Relaxed structures: In0.875Ga0.125As/In0.5Al0.375Ga0.125As on In0.625Al0.375As(001)

Each layer is strained to the substrate's lattice, and an alloy is one quasirandom cell.

Bulk In0.5Al0.375Ga0.125As, strained in its (001) plane (6 Al, 16 As, 2 Ga and 8 In atoms), relaxed in r2SCAN+rVV10:
32
Lattice="8.3835 0 0 0 8.3835 0 0 0 11.6082" pbc="T T T"
Ga 4.225 4.226 0.668
In 8.348 4.228 0.669
In 4.229 8.347 0.674
In 8.346 8.345 0.674
As 2.203 4.194 2.061
As 2.095 0.003 2.178
As 6.177 4.302 2.175
As 6.288 8.276 2.295
In 2.138 2.136 3.68
In 6.248 2.134 3.681
In 2.137 6.252 3.68
Al 6.25 6.253 3.68
As 8.279 6.176 5.076
As 0.002 2.2 5.19
As 4.304 6.286 5.197
As 4.193 2.094 5.311
Al 4.221 4.222 6.581
Ga 8.348 4.224 6.571
In 8.346 8.347 6.584
Al 4.223 8.351 6.592
As 2.094 4.302 7.874
As 6.284 4.194 7.984
As 2.201 8.276 7.982
As 6.173 0.001 8.095
In 2.13 2.132 9.379
Al 6.259 2.131 9.388
Al 2.125 6.254 9.372
Al 6.26 6.256 9.38
As 0.001 6.287 10.653
As 8.278 2.094 10.768
As 4.194 6.179 10.762
As 4.304 2.2 10.877

A superlattice of the two layers (7 Al, 48 As, 6 Ga and 35 In atoms), relaxed in r2SCAN:
96
Lattice="8.3835 0 0 0 8.3835 0 0 0 35.8497" pbc="T T T"
Ga 4.208 4.207 0.83
In 8.376 4.204 0.82
In 4.201 8.365 0.821
In 8.37 8.359 0.761
As 6.304 0.001 2.346
As 2.194 4.2 2.262
As 6.196 4.189 2.279
As 2.077 8.379 2.33
In 2.111 2.114 3.87
In 6.276 2.112 3.868
In 2.109 6.272 3.858
In 6.275 6.271 3.858
As 4.206 2.093 5.447
As 8.373 2.104 5.426
As 4.194 6.291 5.415
As 8.382 6.278 5.394
In 4.217 4.21 6.976
In 8.36 4.209 6.972
In 4.214 8.365 6.983
In 8.359 8.364 6.979
As 2.104 0.002 8.501
As 2.095 4.192 8.477
As 6.291 4.291 8.573
As 6.277 8.284 8.595
In 2.119 2.111 10.033
In 6.276 2.108 10.03
In 2.114 6.275 10.032
Ga 6.278 6.273 10.036
As 0.005 2.082 11.543
As 4.29 6.2 11.52
As 8.291 6.3 11.453
As 4.198 2.191 11.611
Ga 4.219 4.215 13.004
In 8.374 4.214 13.023
In 4.211 8.366 13.024
In 8.367 8.36 13.071
As 2.209 4.211 14.44
As 6.189 4.196 14.471
As 6.266 0.002 14.614
As 2.12 8.378 14.582
In 2.147 2.147 16.078
In 6.247 2.145 16.091
In 2.144 6.248 16.08
In 6.245 6.245 16.088
As 0 2.12 17.584
As 0.004 6.265 17.567
As 4.204 2.197 17.718
As 4.193 6.198 17.699
Ga 4.209 4.211 19.131
In 8.364 8.372 19.108
In 8.368 4.204 19.153
In 4.209 8.377 19.16
As 2.209 4.193 20.546
As 6.175 4.281 20.619
As 2.08 0.008 20.655
As 6.301 8.294 20.729
In 6.249 2.131 22.138
In 2.134 6.256 22.143
Al 6.251 6.254 22.101
In 2.137 2.137 22.15
As 8.268 6.173 23.51
As 8.38 2.2 23.64
As 4.314 6.287 23.63
As 4.196 2.092 23.762
Al 4.222 4.224 25.014
Ga 8.341 4.225 25.006
Al 4.224 8.347 25.023
In 8.339 8.342 25.015
As 2.09 4.303 26.295
As 6.282 4.194 26.411
As 2.199 8.273 26.4
As 6.169 -0.001 26.519
In 2.125 2.129 27.792
Al 6.259 2.128 27.8
Al 2.119 6.254 27.783
Al 6.26 6.257 27.79
As 8.38 6.297 29.056
As 8.273 2.079 29.177
As 4.192 6.171 29.155
As 4.304 2.203 29.276
Ga 4.227 4.228 30.672
In 8.341 4.229 30.655
In 4.225 8.34 30.654
In 8.334 8.337 30.704
As 2.189 4.197 32.036
As 6.187 4.312 32.169
As 2.112 8.381 32.167
As 6.251 8.263 32.302
In 2.144 2.143 33.646
In 6.243 2.137 33.654
In 2.137 6.244 33.658
Al 6.243 6.244 33.696
As 0.005 2.116 35.124
As 8.292 6.253 35.051
As 4.279 6.184 35.193
As 4.19 2.198 35.268
